Relaxed structures: P21/m ZrS3(001) on Fd-3m Ge(110)

4 cells of ZrS3(001) on 3 of Ge(110), with [010] along [1-1-2]; the film is strained by −4.7% and −4.7% in the plane and +3.2% along its normal. The learned potential PET-MAD placed the film on the substrate, for up to three pairs of terminations. DFT then relaxed up to 6 Å on each side of the interface, with the rest of the substrate held and the rest of the film rigid, and the same atoms of each slab alone.

The interface (66 Ge, 6 H, 72 S and 24 Zr atoms), relaxed in r2SCAN+rVV10:
168
Lattice="4.0008 5.658 0 -8.0016 5.658 0 0 0 61.44" pbc="T T F"
H 0.011 1.942 6.722
H -6 5.136 6.718
H -1.999 5.136 6.718
H 2.002 5.136 6.718
H -3.99 7.6 6.722
H 0.011 7.6 6.722
Ge -3.997 2.852 7.964
Ge 0.004 2.852 7.964
Ge -1.997 4.229 7.964
Ge 2.004 4.229 7.964
Ge -3.997 8.509 7.964
Ge -1.997 9.887 7.964
Ge 0.004 1.418 9.935
Ge -5.998 5.659 9.935
Ge -1.997 5.659 9.935
Ge 2.004 5.659 9.935
Ge -3.997 7.076 9.935
Ge 0.004 7.076 9.935
Ge -3.999 2.829 11.938
Ge 0.002 2.829 11.938
Ge -5.999 4.246 11.937
Ge -1.998 4.246 11.937
Ge 2.003 4.246 11.937
Ge -3.999 8.487 11.938
Ge 0 1.415 13.938
Ge -6.001 5.658 13.938
Ge -2 5.658 13.938
Ge 2 5.658 13.938
Ge -4.001 7.072 13.938
Ge 0 7.072 13.938
Ge -4.001 2.829 15.939
Ge 0 2.829 15.939
Ge -6.001 4.244 15.939
Ge -2 4.244 15.939
Ge 2 4.244 15.939
Ge -4.001 8.487 15.939
Ge 0 1.415 17.939
Ge -6.001 5.658 17.939
Ge -2 5.658 17.939
Ge 2 5.658 17.939
Ge -4.001 7.072 17.939
Ge 0 7.072 17.939
Ge -4.001 2.829 19.939
Ge 0 2.829 19.939
Ge -6.001 4.244 19.939
Ge -2 4.244 19.939
Ge 2 4.244 19.939
Ge -4.001 8.487 19.939
Ge 0 1.415 21.94
Ge -6.001 5.658 21.94
Ge -2 5.658 21.94
Ge 2 5.658 21.94
Ge -4.001 7.072 21.94
Ge 0 7.072 21.94
Ge -3.98 2.843 23.899
Ge -0.02 2.816 23.945
Ge -1.98 9.874 23.892
Ge 1.99 4.228 23.97
Ge -1.996 4.272 23.952
Ge -3.996 8.479 23.985
Ge 0.029 1.257 25.839
Ge -5.934 5.631 25.85
Ge -1.941 5.725 25.93
Ge 0.014 7.146 25.894
Ge 1.935 5.663 25.963
Ge -3.968 7.083 26.024
Ge -0.08 2.671 27.771
Ge -2.004 4.167 27.8
Ge -3.994 8.78 27.841
Ge -4.068 2.91 27.866
Ge 1.843 4.158 27.925
Ge -5.971 4.447 27.946
S 0.636 7.302 29.528
S -1.215 4.586 29.814
S -0.15 1.769 30.014
S 1.768 4.643 30.18
S -6.351 6.017 30.168
S -2.341 7.404 30.201
S -4.076 8.641 30.287
S -4.343 4.649 30.388
Zr 1.713 2.489 31.672
Zr 3.738 5.32 31.677
Zr -0.344 8.198 31.695
Zr -2.41 5.353 31.826
S 1.668 6.777 32.643
S -0.341 3.941 32.691
S -2.342 9.583 32.734
S -4.367 6.774 32.753
S 0.64 1.122 33.644
S 2.653 3.947 33.64
S -3.372 3.905 33.698
S -1.34 6.792 33.673
Zr -1.355 2.529 34.64
Zr -5.356 5.358 34.64
Zr 0.645 5.358 34.64
Zr -3.356 8.187 34.64
S 0.483 3.348 36.261
S -1.197 4.548 36.253
S -3.518 6.177 36.261
S 2.484 6.177 36.261
S -5.198 7.377 36.253
S 0.803 7.377 36.253
S -1.517 9.006 36.261
S -3.197 10.206 36.253
S 0.571 1.156 39.373
S -1.106 2.358 39.383
S -3.43 3.985 39.373
S 2.571 3.985 39.373
S -5.106 5.188 39.383
S 0.895 5.188 39.383
S -1.429 6.814 39.373
S -3.106 8.017 39.383
Zr 0.736 3.169 40.996
Zr -3.265 5.998 40.996
Zr 2.736 5.998 40.996
Zr -1.265 8.827 40.996
S -1.263 4.584 41.945
S -5.264 7.413 41.945
S 0.738 7.413 41.945
S -3.263 10.242 41.945
S -0.263 1.754 42.921
S -4.264 4.583 42.921
S 1.737 4.583 42.921
S -2.263 7.412 42.921
Zr -2.262 3.17 43.871
Zr -6.263 5.999 43.871
Zr -0.262 5.999 43.871
Zr -4.262 8.828 43.871
S -0.423 3.99 45.492
S -2.104 5.189 45.484
S -4.424 6.819 45.492
S 1.577 6.819 45.492
S -6.105 8.018 45.484
S -0.103 8.018 45.484
S -2.424 9.648 45.492
S -4.104 10.847 45.484
S -0.336 1.798 48.605
S -2.012 3 48.614
S -4.337 4.627 48.605
S 1.665 4.627 48.605
S -6.013 5.829 48.614
S -0.012 5.829 48.614
S -2.336 7.456 48.605
S -4.013 8.658 48.614
Zr -0.171 3.81 50.228
Zr -4.172 6.639 50.228
Zr 1.829 6.639 50.228
Zr -2.171 9.468 50.228
S -2.17 5.224 51.183
S -6.171 8.053 51.183
S -0.17 8.053 51.183
S -4.171 10.882 51.183
S -1.171 2.395 52.144
S -5.172 5.224 52.144
S 0.829 5.224 52.144
S -3.172 8.053 52.144
Zr -3.171 3.811 53.104
Zr -7.172 6.64 53.104
Zr -1.171 6.64 53.104
Zr -5.172 9.469 53.104
S 0.981 2.998 54.715
S -1.336 4.634 54.732
S -3.02 5.827 54.715
S 2.981 5.827 54.715
S -5.337 7.463 54.732
S 0.665 7.463 54.732
S -1.02 8.656 54.715
S -3.336 10.292 54.732

The strained slab of P21/m ZrS3(001) alone (72 S and 24 Zr atoms), relaxed in r2SCAN+rVV10:
96
Lattice="4.0008 5.658 0 -8.0016 5.658 0 0 0 38.4" pbc="T T F"
S -0.167 1.665 6.903
S -2.473 3.295 6.893
S -4.166 4.493 6.902
S 1.83 4.497 6.907
S -6.475 6.125 6.893
S -0.477 6.127 6.888
S -2.17 7.325 6.907
S -4.478 8.957 6.888
Zr 1.684 2.478 8.515
Zr -2.317 5.306 8.515
Zr 3.684 5.307 8.515
Zr -0.316 8.136 8.515
S -0.316 3.892 9.477
S -4.317 6.721 9.477
S 1.684 6.721 9.477
S -2.316 9.55 9.477
S 0.684 1.063 10.447
S -3.317 3.892 10.447
S 2.685 3.892 10.447
S -1.316 6.721 10.447
Zr -1.317 2.477 11.408
Zr -5.317 5.306 11.408
Zr 0.684 5.306 11.408
Zr -3.317 8.135 11.408
S 0.522 3.296 13.029
S -1.158 4.496 13.021
S -3.479 6.125 13.029
S 2.522 6.125 13.029
S -5.159 7.325 13.021
S 0.842 7.325 13.021
S -1.478 8.954 13.029
S -3.159 10.154 13.021
S 0.61 1.105 16.141
S -3.391 3.933 16.141
S 2.61 3.933 16.141
S -1.391 6.763 16.141
S -1.067 2.307 16.15
S -5.068 5.136 16.15
S 0.933 5.136 16.15
S -3.067 7.965 16.15
Zr 0.774 3.117 17.764
Zr -3.227 5.946 17.764
Zr 2.775 5.946 17.764
Zr -1.226 8.775 17.764
S -1.224 4.532 18.713
S -5.225 7.362 18.713
S 0.776 7.362 18.713
S -3.225 10.191 18.713
S -0.224 1.702 19.689
S -4.225 4.531 19.689
S 1.776 4.531 19.689
S -2.225 7.36 19.689
Zr -2.223 3.118 20.639
Zr -6.224 5.947 20.639
Zr -0.223 5.947 20.639
Zr -4.224 8.776 20.639
S -0.385 3.938 22.26
S -2.065 5.137 22.252
S -4.386 6.767 22.26
S 1.616 6.767 22.26
S -6.066 7.966 22.252
S -0.065 7.966 22.252
S -2.385 9.596 22.26
S -4.066 10.795 22.252
S -0.297 1.746 25.372
S -1.974 2.948 25.382
S -4.298 4.575 25.372
S 1.703 4.575 25.372
S -5.974 5.777 25.382
S 0.027 5.777 25.382
S -2.298 7.404 25.372
S -3.974 8.606 25.382
Zr -0.132 3.758 26.995
Zr -4.133 6.587 26.995
Zr 1.868 6.587 26.995
Zr -2.133 9.416 26.995
S -2.132 5.172 27.95
S -6.132 8.001 27.95
S -0.131 8.001 27.95
S -4.132 10.83 27.95
S -1.133 2.343 28.911
S -5.134 5.172 28.911
S 0.868 5.172 28.911
S -3.133 8.001 28.911
Zr -3.133 3.759 29.871
Zr -7.134 6.588 29.871
Zr -1.132 6.588 29.871
Zr -5.133 9.417 29.871
S 1.02 2.946 31.482
S -1.297 4.582 31.5
S -2.981 5.775 31.482
S 3.02 5.775 31.482
S -5.298 7.411 31.5
S 0.703 7.411 31.5
S -0.981 8.604 31.482
S -3.298 10.24 31.5
